Relaxed point defects in AgIn3Sb2Te2 (P-4m2)

Each is one defect in a periodic cell, named by the atoms that it adds and removes. Nearby atoms may have rearranged, and its site needn't be the most stable one. Unless it was free, the lattice is the bulk crystal's, which may come from another functional.

One interstitial Br atom (Ag6BrIn18Sb12Te12, charge -1), relaxed in r2SCAN+rVV10:
49
Lattice="-9.157 4.5785 0 -9.157 -9.157 0 4.5785 0 13.0058" pbc="T T T"
Ag -13.726 -0.024 0.022
Ag -4.519 -0.021 0.023
Ag -9.195 -4.525 0.076
Te -16.012 -4.562 1.421
Te -6.865 -4.515 1.536
Te -11.422 0.033 1.512
Te -6.845 -0.04 1.527
Te -11.484 -4.51 1.589
Te -2.252 0.017 1.584
In -11.448 -6.827 3.243
In -6.837 -6.829 3.218
In -6.854 -2.274 3.237
In -2.356 -2.304 3.232
In -11.378 -2.2 3.246
In -6.908 2.273 3.201
Sb -9.208 -6.719 4.874
Br -16.038 -4.55 4.876
Sb -4.607 -2.302 4.888
Sb -13.626 -2.215 4.874
Sb -9.114 -2.238 4.879
Sb -4.543 2.197 4.862
Sb -9.274 2.27 4.869
In -13.697 -4.596 6.531
In -4.541 -4.563 6.546
In -9.177 -4.492 6.547
In -9.202 0.028 6.523
In -4.552 -0.032 6.531
In -0.052 0.072 6.542
Sb -6.879 0.048 8.122
Sb -6.863 -4.588 8.15
Sb -11.431 -4.536 8.216
Sb -2.289 -4.548 8.216
Sb -2.321 0.023 8.226
Sb 2.286 0.034 8.254
In -6.867 -2.261 9.717
In -11.462 -2.254 9.84
In -2.283 -2.262 9.84
In -6.861 2.305 9.816
In -2.28 2.326 9.831
In -6.864 -6.848 9.855
Te -9.128 -2.268 11.421
Te -4.616 -2.3 11.436
Te -9.159 -6.872 11.498
Te -4.578 -6.808 11.512
Te 0.009 -2.31 11.482
Te -4.576 2.28 11.476
Ag -4.592 -9.141 12.971
Ag -9.133 -4.544 12.961
Ag -4.545 -0.024 12.988

One interstitial Br atom (Ag6BrIn18Sb12Te12, charge +1), relaxed in r2SCAN+rVV10:
49
Lattice="-9.157 4.5785 0 -9.157 -9.157 0 4.5785 0 13.0058" pbc="T T T"
Ag -9.123 -9.062 0.023
Ag -13.764 -4.6 0.03
Ag -9.134 0.069 0.005
Ag -9.144 -4.495 0.068
Te -6.71 -0.16 1.285
Te -11.569 -0.138 1.279
Te -11.456 -4.622 1.54
Te -16.021 -4.663 1.595
Te -6.854 -4.64 1.563
Te -2.204 -0.071 1.624
In -2.366 -2.543 3.048
In -6.756 2.03 3.038
In -11.436 -2.292 3.113
In -6.783 -2.31 3.13
In -11.43 -6.894 3.256
In -6.835 -6.928 3.256
Sb -9.14 1.32 4.475
Sb -9.114 -1.913 4.694
Br 0.037 -0.524 4.672
Sb -13.674 -2.268 4.819
Sb -4.53 -2.299 4.812
Sb -4.606 2.301 4.822
Sb -9.132 -6.471 4.858
In -13.716 -4.543 6.448
In -4.51 0.014 6.417
In -4.605 -4.563 6.465
In -9.15 -4.159 6.456
In -9.122 0.045 6.933
In 0.025 0.789 6.993
Sb -11.435 -4.552 8.086
Sb -6.883 -4.553 8.105
Sb -2.403 -4.569 8.226
Sb -6.69 -0.032 8.226
Sb -2.346 0.05 8.216
Sb 2.396 0.042 8.203
In -6.803 -6.813 9.815
In -11.507 -2.327 9.787
In -6.814 -2.346 9.825
In -2.269 -2.263 9.828
In -6.81 2.292 9.799
In -2.302 2.359 9.817
Te -9.127 -6.855 11.418
Te -9.181 -2.38 11.375
Te 0.049 -2.293 11.408
Te -4.569 -6.782 11.513
Te -4.549 -2.254 11.485
Te -4.561 2.378 11.493
Ag -0.167 -4.634 12.81
Ag 0.251 0.018 12.924
